Relaxed structures: GaAs0.5625P0.4375/Al0.1875Ga0.8125As0.125P0.875 on GaAs(001)

Each layer is strained to the substrate's lattice, and an alloy is one quasirandom cell.

A superlattice of the two layers (Al4As19Ga44P29), relaxed in r2SCAN:
96
Lattice="7.9917 0 0 0 7.9917 0 0 0 32.2945" pbc="T T T"
Ga 0.014 4.009 0.65
Ga 3.98 4.044 0.679
Ga 4.036 7.944 0.692
Ga 7.954 7.977 0.672
As 5.997 4.01 2.039
P 5.996 7.972 2.033
As 1.994 4.013 2.085
As 1.998 7.975 2.061
Ga 5.991 1.949 3.366
Ga 5.968 6.037 3.418
Ga 2.001 1.991 3.452
Ga 2.033 6.001 3.502
As 4.025 1.99 4.813
As 7.963 1.989 4.814
P 4.028 6.003 4.798
As 7.968 6.002 4.834
Ga 7.94 0.002 6.231
Ga 7.934 3.994 6.22
Ga 4.053 4.051 6.162
Ga 4.048 7.937 6.172
As 2.015 4.01 7.548
As 2.015 7.979 7.548
P 5.976 4.01 7.552
P 5.976 7.978 7.553
Ga 5.942 1.997 8.841
Ga 2.054 1.992 8.93
Ga 5.99 5.995 8.886
Ga 2.002 6.001 8.971
P 4.026 1.99 10.239
As 7.966 1.992 10.239
P 4.022 6.002 10.238
P 7.966 6.002 10.236
Ga 4.019 3.997 11.525
Ga 7.971 4.051 11.577
Ga 7.935 7.939 11.61
Ga 4.052 7.99 11.567
As 2.018 4.012 12.92
As 2.014 7.977 12.938
As 5.975 4.009 12.974
P 5.976 7.976 12.965
Ga 5.991 1.949 14.305
Ga 1.999 2.008 14.305
Ga 2.059 5.986 14.353
Ga 5.933 6.04 14.352
As 0.005 1.996 15.71
As 3.99 1.997 15.713
As 0.005 5.997 15.686
P 3.991 5.996 15.729
Ga 3.999 4.038 17.09
Ga 7.987 4.013 17.101
Al 0.052 7.977 17.089
Ga 3.944 7.951 17.076
P 1.995 4.012 18.407
P 5.996 4.013 18.415
P 1.997 7.976 18.435
As 5.995 7.977 18.418
Ga 1.965 2.01 19.714
Ga 6.029 2.047 19.743
Ga 5.995 5.948 19.792
Ga 1.995 5.982 19.764
P 0.006 2.007 21.075
As 3.991 2.005 21.09
P 0.004 5.985 21.093
P 3.99 5.985 21.091
Al 0 0 22.392
Ga 0.006 3.995 22.4
Ga 3.99 4.039 22.436
Al 3.996 7.947 22.432
P 1.992 4.001 23.719
P 5.999 4.001 23.721
P 1.99 7.986 23.714
P 6.001 7.986 23.716
Ga 1.998 2.007 25.021
Ga 5.993 2.001 25.031
Ga 1.991 5.984 25.028
Ga 5.999 5.99 25.038
P 0.007 2.008 26.339
P 3.987 2.007 26.338
P 0.007 5.984 26.339
P 3.987 5.985 26.34
Ga 3.95 0.002 27.631
Al 0.041 7.986 27.615
Ga 0.006 4.003 27.657
Ga 3.99 3.994 27.671
P 1.989 4 28.986
P 6.002 4 28.97
P 1.987 7.986 28.967
As 6 7.985 28.967
Ga 1.951 1.991 30.28
Ga 6.04 2.043 30.305
Ga 5.994 5.948 30.331
Ga 1.996 6 30.303
As 3.991 2 31.637
P 0.003 5.993 31.63
P 3.991 5.991 31.628
P 0.003 1.998 31.65
